Relaxed surfaces of InGa3N4 (Cm)

Miller indices refer to the conventional cell with roughly a = 12.2 Å, b = 3.3 Å, c = 5.7 Å, beta = 117.8°. A slab's termination, or an adsorbate's site, needn't be the most stable one. Unless it was free, the lattice is the bulk crystal's, which may come from another functional.

A (11-1) slab (12 Ga, 4 In and 16 N atoms), relaxed in r2SCAN with the first 16 atoms held:
32
Lattice="6.2485 0 0 -2.8374 5.5952 0 0 0 23.838" pbc="T T F"
N 2.665 0.273 10.002
In 0.854 1.389 10.001
N 4.238 3.118 10.019
Ga 2.528 4.174 10.018
N 1.084 3.267 10.897
N 5.628 0.248 11.005
Ga 4.007 1.346 10.956
Ga -0.606 4.197 10.951
N 3.519 1.659 12.834
In 1.708 2.776 12.833
Ga 3.381 5.56 12.849
N -1.157 4.504 12.85
N 1.937 4.653 13.728
N 0.233 1.634 13.837
Ga 4.86 2.732 13.787
Ga 0.247 5.584 13.782
N -1.026 4.475 7.217
In -2.752 5.527 7.171
N 3.356 1.751 7.35
Ga 1.812 2.725 7.488
N 0.206 1.862 7.955
Ga 4.771 2.83 8.057
N 1.916 4.508 8.132
Ga 0.269 5.579 8.07
N 2.506 0.338 15.708
N 4.307 3.072 15.653
Ga 0.776 1.384 15.789
In 2.53 4.213 15.805
Ga 4.096 1.288 16.309
Ga -0.447 4.079 16.285
N 1.013 3.066 16.611
N 5.656 0.457 16.71

A (010) slab (21 Ga, 7 In and 28 N atoms), relaxed in r2SCAN:
56
Lattice="5.6811 0 0 0.055 10.6703 0 0 0 24.1382" pbc="T T F"
N 1.871 4.551 6.989
In 0.081 0.063 7.116
N 5.652 2.1 7.215
N 2.036 9.915 7.164
N 0.131 7.253 7.336
Ga 0.282 5.41 7.412
Ga 1.683 2.776 7.453
Ga 1.767 8.13 7.505
In 2.919 5.309 8.662
N 4.676 9.895 8.691
Ga 2.899 10.635 8.74
N 2.852 1.978 8.808
Ga 4.729 2.667 8.791
N 4.899 4.625 8.813
Ga 4.779 7.961 8.805
N 2.918 7.421 8.863
N 5.67 2.109 10.449
N 1.855 4.564 10.383
N 2.067 9.993 10.43
In 5.722 10.649 10.394
Ga 1.887 2.628 10.463
Ga 0.08 5.319 10.453
N 0.075 7.334 10.464
Ga 1.959 8.031 10.48
N 2.867 1.992 12.069
Ga 4.761 2.694 12.069
N 4.897 4.654 12.069
In 2.878 5.31 12.069
N 2.898 7.44 12.069
Ga 4.791 7.961 12.069
N 4.687 9.897 12.069
Ga 2.913 10.646 12.069
N 5.67 2.109 13.689
Ga 1.887 2.628 13.675
Ga 0.08 5.319 13.686
N 0.075 7.334 13.675
Ga 1.959 8.031 13.658
N 2.067 9.993 13.709
In 5.722 10.649 13.744
N 1.855 4.564 13.755
N 2.852 1.978 15.331
Ga 4.729 2.667 15.347
N 4.899 4.625 15.325
N 2.918 7.421 15.275
Ga 4.779 7.961 15.333
N 4.676 9.895 15.447
Ga 2.899 10.635 15.398
In 2.919 5.309 15.476
Ga 1.767 8.13 16.634
Ga 1.683 2.776 16.686
Ga 0.282 5.41 16.726
N 0.131 7.253 16.802
N 5.652 2.1 16.923
In 0.081 0.063 17.022
N 2.036 9.915 16.974
N 1.871 4.551 17.149

A (10-1) slab (12 Ga, 4 In and 16 N atoms), relaxed in r2SCAN with the first 16 atoms held:
32
Lattice="3.2661 0 0 0 10.6705 0 0 0 23.9403" pbc="T T F"
N 1.633 0.761 10.01
Ga 1.633 2.688 10.119
Ga 1.633 7.935 10.129
N 1.633 5.979 10.228
N 0 3.318 11.089
Ga 0 5.328 11.087
N 0 8.515 11.056
In 0 10.643 11.055
N 0 6.082 12.851
Ga 0 2.585 12.97
Ga 0 8.009 12.96
N 0 0.629 13.068
N 1.633 3.165 13.897
In 1.633 5.293 13.895
N 1.633 8.638 13.93
Ga 1.633 10.648 13.928
N 0 6.235 7.101
N 0 0.584 7.351
Ga 0 2.379 7.615
Ga 0 7.97 7.6
In 1.633 5.389 8.055
Ga 1.633 0.022 8.155
N 1.633 3.231 8.176
N 1.633 8.728 8.289
N 1.633 0.749 15.766
Ga 1.633 2.684 15.831
Ga 1.633 7.954 15.892
N 1.633 5.996 15.991
Ga 0 5.157 16.524
N 0 3.335 16.581
N 0 8.469 16.715
In 0 10.495 16.66

A (31-3) slab (21 Ga, 7 In and 28 N atoms), relaxed in r2SCAN with the first 24 atoms held:
56
Lattice="7.7703 0 0 0.464 7.7766 0 0 0 24.3574" pbc="T T F"
N 7.049 7.708 10.446
Ga 5.226 1.298 10.54
N 7.634 4.255 10.532
Ga 1.629 5.118 10.549
In 6.178 5.806 10.531
N 3.411 0.456 10.561
Ga 2.035 1.922 10.559
N 2.933 3.659 10.635
N 0.874 1.866 12.085
N 5.47 2.391 12.199
Ga 7.285 3.233 12.179
Ga 4.094 3.856 12.197
N 1.923 6.19 12.17
Ga 3.689 7.053 12.188
In 0.467 7.741 12.169
N 4.992 5.594 12.273
N 2.933 3.8 13.723
N 3.518 0.348 13.809
Ga 5.284 1.211 13.826
In 2.062 1.899 13.807
N 7.529 4.326 13.837
Ga 1.574 5.167 13.817
Ga 6.154 5.791 13.835
N 7.051 7.528 13.911
N 2.817 3.902 7.034
In 2.145 1.958 7.212
N 3.503 0.427 7.304
N 7.139 7.595 7.312
N 7.482 4.413 7.436
Ga 1.462 5.027 7.549
Ga 6.395 5.896 7.523
Ga 5.256 0.972 7.572
In 4.065 3.868 8.756
N 4.961 5.772 8.766
Ga 0.005 0.02 8.887
N 0.884 1.743 8.946
N 5.553 2.34 8.898
Ga 7.318 3.171 8.907
Ga 3.606 7.159 8.875
N 1.821 6.326 8.956
N 5.572 2.31 15.415
N 5.017 5.755 15.437
Ga 7.307 3.159 15.484
In 4.122 3.865 15.513
N 1.808 6.283 15.475
Ga 3.626 7.097 15.463
N 0.837 1.692 15.568
Ga 8.198 7.736 15.558
Ga 5.214 1.032 16.8
Ga 1.512 4.874 16.804
N 3.428 0.524 16.946
Ga 2.221 1.924 16.885
N 7.569 4.213 17.065
In 6.339 5.84 17.102
N 2.835 3.655 17.18
N 7.128 7.74 17.17
